Relaxed structures from a DFT study of C at the Σ7 (321)[-111] symmetric tilt grain boundary in fcc Cu

They can include metastable forms and reference structures, such as a clean host or a free molecule. Learned potentials proposed many of the starting structures, and made any amorphous part.

A slab (CCu200), relaxed in r2SCAN with the first 32 atoms held:
201
Lattice="8.2576 -3.8621 0 8.2576 7.7243 0 0 0 36.37" pbc="T T F"
Cu 4.974 -0.899 16.291
Cu 11.168 -0.899 16.291
Cu 9.103 2.963 16.291
Cu 15.297 2.963 16.291
Cu 6.921 -2.365 17.173
Cu 4.856 1.497 17.173
Cu 11.05 1.497 17.173
Cu 8.985 5.359 17.173
Cu 0.884 0.216 17.443
Cu 7.078 0.216 17.443
Cu 5.014 4.078 17.443
Cu 11.207 4.078 17.443
Cu 2.869 -1.207 17.562
Cu 9.063 -1.207 17.562
Cu 6.998 2.655 17.562
Cu 13.192 2.655 17.562
Cu 5.237 -0.889 18.631
Cu 11.431 -0.889 18.631
Cu 9.366 2.973 18.631
Cu 15.559 2.973 18.631
Cu 3.312 0.571 19.028
Cu 9.506 0.571 19.028
Cu 7.441 4.433 19.028
Cu 13.635 4.433 19.028
Cu 9.502 -2.153 19.629
Cu 7.438 1.709 19.629
Cu 13.631 1.709 19.629
Cu 11.566 5.571 19.629
Cu 7.442 -0.772 19.793
Cu 5.377 3.09 19.793
Cu 11.571 3.09 19.793
Cu 9.506 6.952 19.793
Cu 6.456 1.433 6.37
Cu 9.106 -2.928 6.485
Cu 13.263 1.038 6.465
Cu 11.144 4.815 6.499
Cu 9.208 -0.506 6.785
Cu 2.837 -0.448 6.901
Cu 13.199 3.475 6.888
Cu 7.062 3.675 6.875
Cu 9.144 2.246 7.198
Cu 4.897 -1.797 7.325
C 7.943 0.776 7.314
Cu 2.915 2.042 7.264
Cu 7.027 6.051 7.307
Cu 11.179 0.704 7.716
Cu 6.986 -3.122 7.758
Cu 4.816 0.64 7.848
Cu 9.092 4.649 7.78
Cu 6.95 -0.68 8.134
Cu 4.951 3.13 8.136
Cu 11.147 3.168 8.242
Cu 9.041 7.052 8.274
Cu 9.063 -2.047 8.741
Cu 13.201 1.808 8.745
Cu 7.001 1.86 8.763
Cu 11.127 5.681 8.786
Cu 9.066 0.475 9.144
Cu 7.026 4.34 9.235
Cu 13.218 4.303 9.235
Cu 2.85 0.432 9.268
Cu 4.954 -0.954 9.723
Cu 11.147 -0.929 9.651
Cu 15.271 2.944 9.714
Cu 9.095 2.961 9.683
Cu 7.02 -2.293 10.158
Cu 11.141 1.537 10.15
Cu 4.945 1.558 10.177
Cu 9.083 5.431 10.204
Cu 7.016 0.167 10.631
Cu 4.957 4.009 10.608
Cu 0.812 0.18 10.667
Cu 11.154 4.02 10.653
Cu 9.097 -1.189 11.101
Cu 13.211 2.636 11.126
Cu 7.022 2.661 11.132
Cu 2.891 -1.216 11.161
Cu 2.892 1.286 11.605
Cu 9.091 1.277 11.571
Cu 7.021 5.138 11.61
Cu 13.216 5.126 11.611
Cu 4.96 -0.095 12.084
Cu 11.157 -0.097 12.061
Cu 9.085 3.763 12.081
Cu 15.271 3.767 12.087
Cu 7.036 -1.478 12.559
Cu 4.966 2.383 12.574
Cu 11.156 2.376 12.569
Cu 9.088 6.25 12.591
Cu 9.087 -2.868 13.035
Cu 7.03 0.987 13.021
Cu 13.216 0.977 13.022
Cu 11.149 4.838 13.045
Cu 2.895 -0.371 13.53
Cu 9.093 -0.371 13.513
Cu 7.023 3.488 13.53
Cu 13.211 3.478 13.527
Cu 4.97 -1.747 13.963
Cu 2.904 2.121 13.962
Cu 9.098 2.113 13.958
Cu 7.027 5.977 13.968
Cu 7.023 -3.118 14.479
Cu 4.962 0.743 14.481
Cu 11.153 0.74 14.472
Cu 9.085 4.603 14.482
Cu 7.052 -0.682 15.012
Cu 4.988 3.177 15.022
Cu 11.178 3.174 15.023
Cu 9.114 7.043 15.025
Cu 9.08 -2.074 15.371
Cu 7.018 1.783 15.368
Cu 13.206 1.779 15.369
Cu 11.142 5.647 15.373
Cu 2.906 0.522 15.901
Cu 9.101 0.518 15.898
Cu 7.034 4.382 15.906
Cu 13.227 4.381 15.899
Cu 7.445 -3.176 20.477
Cu 5.381 0.687 20.477
Cu 11.574 0.686 20.48
Cu 9.509 4.548 20.479
Cu 5.397 -1.774 20.981
Cu 3.333 2.088 20.981
Cu 9.526 2.088 20.982
Cu 7.462 5.951 20.98
Cu 3.298 -0.412 21.389
Cu 9.492 -0.412 21.389
Cu 7.427 3.45 21.389
Cu 13.62 3.451 21.388
Cu 1.25 0.926 21.917
Cu 7.443 0.926 21.916
Cu 5.379 4.788 21.916
Cu 11.571 4.787 21.917
Cu 7.452 -1.522 22.347
Cu 5.387 2.34 22.347
Cu 11.58 2.341 22.348
Cu 9.516 6.203 22.349
Cu 5.369 -0.14 22.867
Cu 11.562 -0.141 22.868
Cu 9.498 3.722 22.868
Cu 15.691 3.722 22.867
Cu 3.313 1.232 23.336
Cu 9.506 1.232 23.336
Cu 7.442 5.095 23.336
Cu 13.635 5.095 23.336
Cu 3.307 -1.251 23.793
Cu 9.5 -1.25 23.793
Cu 7.436 2.611 23.793
Cu 13.629 2.612 23.792
Cu 1.245 0.123 24.29
Cu 7.438 0.122 24.288
Cu 5.374 3.984 24.289
Cu 11.567 3.985 24.29
Cu 7.438 -2.351 24.762
Cu 5.373 1.511 24.763
Cu 11.567 1.511 24.763
Cu 9.502 5.373 24.764
Cu 5.371 -0.978 25.247
Cu 3.306 2.884 25.247
Cu 9.5 2.884 25.247
Cu 7.435 6.747 25.246
Cu 3.305 0.395 25.724
Cu 9.499 0.395 25.724
Cu 7.434 4.256 25.724
Cu 13.628 4.257 25.724
Cu 9.493 -2.077 26.192
Cu 7.428 1.785 26.192
Cu 13.622 1.785 26.191
Cu 11.557 5.647 26.193
Cu 7.433 -0.692 26.676
Cu 5.369 3.169 26.677
Cu 11.562 3.17 26.677
Cu 9.498 7.032 26.677
Cu 7.427 -3.172 27.141
Cu 5.363 0.69 27.142
Cu 11.556 0.69 27.142
Cu 9.492 4.551 27.142
Cu 5.343 -1.805 27.608
Cu 3.279 2.057 27.608
Cu 9.472 2.056 27.608
Cu 7.407 5.919 27.607
Cu 3.273 -0.462 28.145
Cu 9.466 -0.462 28.145
Cu 7.401 3.399 28.144
Cu 13.594 3.4 28.144
Cu 1.221 0.951 28.614
Cu 7.414 0.951 28.614
Cu 5.349 4.813 28.613
Cu 11.543 4.813 28.614
Cu 7.426 -1.518 29.061
Cu 5.362 2.344 29.062
Cu 11.555 2.344 29.062
Cu 9.491 6.206 29.061
Cu 5.359 -0.148 29.467
Cu 11.552 -0.148 29.467
Cu 9.488 3.714 29.466
Cu 15.681 3.715 29.465
Cu 3.329 1.246 29.864
Cu 9.522 1.246 29.864
Cu 7.457 5.107 29.861
Cu 13.651 5.108 29.863
